Relaxed structures: In0.1875Al0.3125Ga0.5Sb/In0.9375Ga0.0625As0.875Sb0.125 on Al0.875Ga0.125Sb(001)

Each layer is strained to the substrate's lattice, and an alloy is one quasirandom cell.

Bulk In0.1875Al0.3125Ga0.5Sb, strained in its (001) plane (5 Al, 8 Ga, 3 In and 16 Sb atoms), relaxed in r2SCAN+rVV10:
32
Lattice="8.7087 0 0 0 8.7087 0 0 0 12.4967" pbc="T T T"
In 0.006 0.024 0.805
Al 4.349 0.026 0.818
Al 0.006 4.327 0.8
Ga 4.349 4.335 0.81
Sb 2.196 4.332 2.34
Sb 6.51 4.352 2.336
Sb 2.257 0.021 2.448
Sb 6.455 -0.001 2.441
Ga 2.208 2.212 3.912
Ga 6.497 2.21 3.914
Al 2.205 6.499 3.912
Ga 6.495 6.496 3.918
Sb 0.009 2.258 5.368
Sb 8.697 6.439 5.396
Sb 4.341 2.191 5.469
Sb 4.36 6.522 5.498
In 0.019 0.01 7.007
Ga 4.347 0.017 7.005
Ga 0.01 4.332 6.993
Ga 4.345 4.341 7.001
Sb 6.523 4.274 8.486
Sb 2.188 4.352 8.545
Sb 6.444 0.092 8.592
Sb 2.275 8.704 8.655
Al 2.207 2.208 10.14
Ga 6.49 2.22 10.14
Al 2.218 6.495 10.146
In 6.499 6.503 10.153
Sb 8.693 2.257 11.622
Sb 4.361 2.202 11.735
Sb 0.088 6.447 11.716
Sb 4.274 6.517 11.828

Bulk In0.9375Ga0.0625As0.875Sb0.125, strained in its (001) plane (14 As, 1 Ga, 15 In and 2 Sb atoms), relaxed in r2SCAN+rVV10:
32
Lattice="8.7087 0 0 0 8.7087 0 0 0 12.1289" pbc="T T T"
In 4.368 0.003 0.782
In 0.002 4.266 0.84
In 4.354 4.348 0.771
In 8.699 0.085 0.854
As 2.196 0.014 2.302
As 6.515 0.014 2.299
As 2.205 4.339 2.333
As 6.504 4.34 2.33
In 6.497 2.145 3.819
In 2.21 2.158 3.842
In 2.197 6.55 3.82
In 6.51 6.563 3.797
As 8.694 2.16 5.281
As 8.693 6.55 5.279
As 4.368 2.06 5.368
As 4.368 6.648 5.367
In 4.436 4.342 6.718
In 8.616 4.356 6.74
Ga 4.362 0.017 6.799
In 8.705 0 6.816
As 2.292 0.025 8.218
As 6.418 0.016 8.223
Sb 2.185 4.339 8.316
As 6.512 4.334 8.314
In 6.425 6.553 9.743
In 6.506 2.15 9.826
In 2.294 6.651 9.825
In 2.198 2.068 9.907
As 4.372 2.162 11.399
As 8.69 2.151 11.366
As 4.38 6.543 11.405
Sb 8.694 6.553 11.362

A superlattice of the two layers (8 Al, 22 As, 13 Ga, 27 In and 26 Sb atoms), relaxed in r2SCAN:
96
Lattice="8.7087 0 0 0 8.7087 0 0 0 36.9392" pbc="T T T"
Al 0 4.354 0.777
Ga 4.357 4.363 0.822
Al 4.36 8.697 0.796
In 8.705 8.707 0.816
Sb 2.185 4.367 2.324
Sb 6.523 4.359 2.342
Sb 2.269 8.704 2.426
Sb 6.442 8.702 2.447
Ga 2.21 2.214 3.867
Ga 6.495 2.209 3.909
Al 2.203 6.504 3.923
Ga 6.495 6.497 3.925
Sb 0.019 2.255 5.354
Sb 8.696 6.444 5.407
Sb 4.332 2.192 5.455
Sb 4.359 6.523 5.504
In 0.022 0.017 7.017
Ga 4.345 0.023 7.004
Ga 0.013 4.327 6.989
Ga 4.342 4.338 6.999
Sb 6.522 4.272 8.486
Sb 2.189 4.351 8.55
Sb 6.44 0.097 8.597
Sb 2.281 8.706 8.666
Al 2.21 2.211 10.149
Ga 6.484 2.223 10.15
Al 2.222 6.493 10.156
In 6.493 6.502 10.162
Sb 8.693 2.257 11.621
Sb 0.089 6.449 11.72
Sb 4.357 2.208 11.755
Sb 4.271 6.51 11.85
In 0.011 0.029 13.307
Al 4.345 0.028 13.328
Al 0.008 4.324 13.293
Ga 4.346 4.331 13.35
Sb 6.457 0.002 14.94
Sb 2.17 4.323 14.866
Sb 6.535 4.349 14.853
Sb 2.255 0.031 14.96
Ga 6.521 2.201 16.431
Al 2.184 6.504 16.416
Ga 6.52 6.504 16.425
Ga 2.186 2.208 16.46
Sb 8.702 2.2 17.946
Sb 4.354 6.496 17.945
Sb 8.703 6.504 17.929
Sb 4.36 2.21 17.962
In 0.008 8.702 19.646
In 4.344 8.702 19.65
In 4.359 4.359 19.733
In 8.703 4.358 19.73
As 6.532 8.701 21.13
As 2.186 4.36 21.246
As 2.174 8.701 21.172
As 6.521 4.36 21.252
In 2.185 2.147 22.716
In 6.521 2.122 22.684
In 2.195 6.559 22.738
In 6.509 6.585 22.706
As 4.37 2.053 24.225
As 8.691 2.154 24.187
As 8.69 6.556 24.194
As 4.369 6.651 24.275
In 4.432 4.328 25.612
Ga 4.362 0.025 25.69
In 8.704 0.001 25.729
In 8.613 4.354 25.65
As 2.297 0.03 27.12
As 6.414 0.02 27.124
Sb 2.187 4.338 27.232
As 6.504 4.33 27.223
In 6.505 2.141 28.738
In 6.424 6.56 28.65
In 2.301 6.663 28.738
In 2.2 2.058 28.825
As 4.376 2.141 30.319
As 8.687 2.127 30.284
As 4.386 6.564 30.324
Sb 8.694 6.574 30.277
In 0.004 4.263 31.848
In 4.355 4.347 31.783
In 4.382 0.004 31.876
In 8.685 0.085 31.945
As 2.206 4.334 33.328
As 6.507 4.335 33.326
As 2.196 0.017 33.394
As 6.515 0.018 33.442
In 2.221 2.2 34.893
In 6.491 2.214 34.904
In 2.196 6.507 34.855
In 6.516 6.494 34.867
As 0.003 6.428 36.35
As 0.002 2.279 36.357
As 4.355 6.524 36.424
As 4.356 2.183 36.474
